Relaxed structures: I4mm Pb2ZrTiO6(110) [perovskite (100)] on R-3 CaSnO3(01-12)

1 cell of Pb2ZrTiO6(110) on 1 of CaSnO3(01-12), with [1-1-1] along [2-1-10]; the film is strained by +4.2% and −4.9% in the plane and +0.6% along its normal. The learned potential PET-MAD placed the film on the substrate, for up to three pairs of terminations. DFT then relaxed up to 6 Å on each side of the interface, with the rest of the substrate held and the rest of the film rigid, and the same atoms of each slab alone.

The interface (10 Ca, 60 O, 10 Pb, 10 Sn, 5 Ti and 5 Zr atoms), relaxed in r2SCAN+rVV10:
100
Lattice="5.5036 0 0 0 5.9958 0 0 0 51.84" pbc="T T F"
O 0.618 4.533 6.617
O 1.688 1.416 6.892
Ca 2.605 3.558 6.897
Sn 0.044 0.306 7.268
O 4.342 1.908 7.692
O 3.803 5.287 7.95
Sn 2.728 0.902 8.649
Ca 5.462 3.626 8.764
O 0.954 5.937 9.079
O 2.104 2.862 9.199
O 3.431 0.979 10.586
O 4.548 3.858 10.867
Ca 5.483 0.103 11.07
Sn 2.749 2.901 11.148
O 1.628 4.468 11.845
O 1.124 1.834 12.02
Sn 0 3.411 12.707
Ca 2.752 0.2 12.84
O 3.713 2.445 12.998
O 4.838 5.351 13.257
O 0.666 3.477 14.649
O 1.79 0.387 14.908
Ca 2.752 2.633 15.067
Sn 0 5.417 15.2
O 4.379 0.999 15.886
O 3.876 4.36 16.062
Sn 2.752 5.937 16.749
Ca 0 2.726 16.882
O 0.962 4.971 17.04
O 2.086 1.881 17.299
O 3.418 0.007 18.691
O 4.542 2.913 18.95
Ca 0 5.158 19.108
Sn 2.752 1.947 19.242
O 1.628 3.524 19.928
O 1.124 0.89 20.104
Sn 5.503 2.464 20.788
Ca 2.753 5.253 20.917
O 3.716 1.497 21.065
O 4.825 4.395 21.316
O 0.634 2.541 22.754
O 1.781 5.4 22.972
Ca 2.747 1.735 23.108
Sn 5.477 4.477 23.253
O 4.377 0.084 23.876
O 3.855 3.45 24.146
Sn 2.756 5.052 24.803
Ca 5.466 1.705 25.075
O 0.892 4.132 25.154
O 2.156 0.999 25.257
O 3.681 5.249 26.637
O 4.195 2.268 26.961
Ti 2.57 1.336 27.112
Zr 5.427 4.29 27.093
O 1.379 2.666 27.344
O 1.032 5.881 27.423
O 2.898 0.948 29.026
Pb 5.338 1.481 29.038
O 5.193 4.059 29.124
Pb 2.552 4.513 29.182
O 1.345 2.809 31.01
Zr 2.587 1.265 31.107
Ti 5.293 4.21 31.108
O 1.241 5.573 31.067
O 4.161 2.591 31.217
O 3.96 5.47 31.168
Pb 2.402 4.352 32.994
O 0.006 4.101 33.059
O 2.755 1.089 33.171
Pb 5.151 1.341 33.25
Ti 2.521 1.174 35.142
O 4.102 2.533 35.132
O 1.348 2.578 35.133
Zr 5.316 4.227 35.14
O 1.423 5.619 35.137
O 4.138 5.822 35.134
Pb 5.153 1.354 37.037
O 2.758 1.103 37.102
O 0.003 4.086 37.214
Pb 2.399 4.339 37.293
Zr 2.564 1.229 39.183
O 4.174 2.621 39.18
O 1.387 2.824 39.177
Ti 5.273 4.172 39.185
O 1.35 5.531 39.175
O 4.1 5.576 39.176
Pb 2.472 4.461 41.093
Pb 5.329 1.484 41.227
O 5.466 4.021 41.158
O 2.664 1.057 41.272
O 0.97 2.268 43.156
Zr 5.318 4.306 43.25
O 1.576 5.341 43.16
Ti 2.64 1.307 43.271
O 3.769 2.783 43.337
O 4.193 5.957 43.369
O 2.292 1.034 45.116
Pb 0.03 1.669 45.197
O 0.262 3.974 45.223
Pb 2.469 4.731 45.201

The strained slab of I4mm Pb2ZrTiO6(110) [perovskite (100)] alone (30 O, 10 Pb, 5 Ti and 5 Zr atoms), relaxed in r2SCAN+rVV10:
50
Lattice="5.5036 0 0 0 5.9958 0 0 0 32" pbc="T T F"
O 1.252 2.481 6.913
O 3.988 2.503 6.926
O 3.999 5.694 6.928
Zr 5.328 4.158 7.027
O 1.294 5.647 7.001
Ti 2.594 1.176 7.09
Pb 5.327 1.173 8.496
O 2.656 1.089 8.902
O 5.413 4.08 8.975
Pb 2.477 4.35 9.083
Zr 2.573 1.233 10.994
O 4.173 2.595 11.05
O 1.393 2.836 10.955
Ti 5.283 4.144 10.997
O 3.992 5.463 10.954
O 1.284 5.553 10.97
O 0.004 4.097 12.932
Pb 2.4 4.348 12.867
O 2.753 1.085 13.044
Pb 5.149 1.337 13.123
Ti 2.519 1.17 15.015
O 4.1 2.529 15.005
O 1.346 2.574 15.006
Zr 5.314 4.223 15.013
O 1.421 5.615 15.01
O 4.137 5.818 15.007
Pb 5.151 1.35 16.91
O 2.756 1.099 16.975
O 0.001 4.082 17.087
Pb 2.397 4.335 17.166
O 1.385 2.82 19.05
O 1.348 5.527 19.048
O 4.098 5.572 19.049
Zr 2.562 1.225 19.056
O 4.173 2.617 19.053
Ti 5.271 4.168 19.058
O 5.464 4.017 21.03
Pb 2.47 4.457 20.966
O 2.662 1.053 21.144
Pb 5.327 1.481 21.099
O 0.968 2.264 23.028
O 1.574 5.337 23.032
Ti 2.638 1.303 23.144
Zr 5.316 4.302 23.122
O 3.767 2.779 23.21
O 4.191 5.953 23.241
O 2.29 1.03 24.989
Pb 0.028 1.665 25.07
O 0.26 3.97 25.096
Pb 2.467 4.727 25.074

The interface (10 Ca, 60 O, 10 Pb, 10 Sn, 5 Ti and 5 Zr atoms), relaxed in r2SCAN+rVV10:
100
Lattice="5.5036 0 0 0 5.9958 0 0 0 51.84" pbc="T T F"
O 0.618 4.533 6.596
O 1.688 1.416 6.871
Ca 2.605 3.558 6.876
Sn 0.044 0.306 7.247
O 4.342 1.908 7.671
O 3.803 5.287 7.93
Sn 2.728 0.902 8.629
Ca 5.462 3.626 8.743
O 0.954 5.937 9.058
O 2.104 2.862 9.179
O 3.431 0.979 10.566
O 4.548 3.858 10.846
Ca 5.483 0.103 11.049
Sn 2.749 2.901 11.127
O 1.628 4.468 11.824
O 1.124 1.834 11.999
Sn 0 3.411 12.686
Ca 2.752 0.2 12.819
O 3.713 2.445 12.978
O 4.838 5.351 13.236
O 0.666 3.477 14.629
O 1.79 0.387 14.887
Ca 2.752 2.633 15.046
Sn 0 5.417 15.179
O 4.379 0.999 15.866
O 3.876 4.36 16.041
Sn 2.752 5.937 16.728
Ca 0 2.726 16.861
O 0.962 4.971 17.02
O 2.086 1.881 17.278
O 3.418 0.007 18.671
O 4.542 2.913 18.929
Ca 0 5.158 19.088
Sn 2.752 1.947 19.221
O 1.628 3.524 19.908
O 1.124 0.89 20.083
Sn 0 2.464 20.764
Ca 2.762 5.245 20.882
O 3.717 1.498 21.055
O 4.837 4.403 21.333
O 0.654 2.511 22.702
O 1.849 5.373 22.931
Ca 2.753 1.705 23.118
Sn 0.04 4.465 23.255
O 4.451 0.032 24.035
O 3.91 3.417 24.198
Sn 2.786 5.029 24.833
Ca 0.026 1.818 24.959
O 1.051 3.961 25.047
O 2.047 0.888 25.216
O 3.197 4.88 26.893
Pb 2.669 1.949 27.163
O 0.209 2.281 27.194
Pb 0.162 4.64 27.168
O 1.664 0.724 28.997
Zr 2.94 4.976 29.046
O 4.387 0.632 29.101
Ti 0.11 1.974 29.089
O 1.561 3.568 29.067
O 4.416 3.557 29.241
Pb 2.804 1.731 31.031
O 0.362 2.119 31.05
O 2.995 5.205 31.135
Pb 0.048 4.749 31.18
O 4.463 0.389 33.104
O 1.747 0.591 33.108
Zr 0.137 1.983 33.111
O 1.672 3.633 33.104
O 4.426 3.677 33.102
Ti 2.846 5.036 33.112
Pb 5.478 4.857 35.007
O 3.083 5.107 35.072
O 0.327 2.124 35.184
Pb 2.724 1.871 35.263
O 4.424 0.635 37.147
O 1.675 0.679 37.145
O 1.711 3.387 37.147
Ti 0.094 2.039 37.155
O 4.499 3.589 37.151
Zr 2.889 4.981 37.153
Pb 2.726 1.859 39.05
O 0.331 2.11 39.115
O 3.079 5.122 39.227
Pb 5.476 4.869 39.306
O 1.747 0.611 41.121
O 4.471 0.376 41.201
Zr 0.149 1.98 41.17
O 1.573 3.734 41.194
O 4.371 3.657 41.18
Ti 2.845 5.062 41.163
Pb 0.032 4.857 43.07
O 2.993 5.116 43.185
O 0.222 2.13 43.256
Pb 2.899 2.027 43.674
Ti 0.166 2.034 45.068
Zr 2.898 5.04 45.133
O 1.549 0.696 45.227
O 4.323 0.727 45.246
O 1.569 3.504 45.242
O 4.37 3.563 45.171

The strained slab of I4mm Pb2ZrTiO6(110) [perovskite (100)] alone (30 O, 10 Pb, 5 Ti and 5 Zr atoms), relaxed in r2SCAN+rVV10:
50
Lattice="5.5036 0 0 0 5.9958 0 0 0 32" pbc="T T F"
Pb 3.102 1.543 6.946
Pb 0.051 4.486 6.944
O 3.351 5.233 6.92
O 5.362 2.191 7.023
O 1.346 0.421 8.796
O 1.778 3.232 8.765
Ti 0.212 1.903 8.866
Zr 2.895 4.893 8.888
O 4.058 0.929 8.981
O 4.653 3.852 8.984
Pb 2.909 1.735 10.901
O 0.239 2.146 10.86
Pb 0.047 4.763 11.042
O 3.039 5.187 10.976
O 4.469 0.388 12.947
O 1.753 0.591 12.95
O 1.678 3.632 12.946
O 4.432 3.677 12.945
Zr 0.142 1.983 12.953
Ti 2.851 5.036 12.954
Pb 5.484 4.856 14.85
O 3.088 5.107 14.915
O 0.333 2.124 15.027
Pb 2.729 1.871 15.105
O 4.43 0.634 16.989
O 1.68 0.679 16.988
Ti 0.1 2.038 16.997
O 1.717 3.386 16.99
O 4.505 3.589 16.993
Zr 2.894 4.981 16.996
Pb 2.732 1.858 18.893
O 0.336 2.109 18.958
Pb 5.481 4.869 19.148
O 3.085 5.122 19.07
O 4.477 0.376 21.044
O 1.753 0.611 20.964
Zr 0.155 1.979 21.012
O 1.579 3.734 21.036
O 4.376 3.656 21.023
Ti 2.85 5.061 21.005
Pb 0.038 4.857 22.912
O 2.999 5.115 23.027
O 0.228 2.129 23.098
Pb 2.905 2.027 23.516
Ti 0.171 2.034 24.91
O 4.376 3.562 25.013
Zr 2.903 5.039 24.975
O 1.554 0.696 25.069
O 4.328 0.727 25.089
O 1.574 3.503 25.084
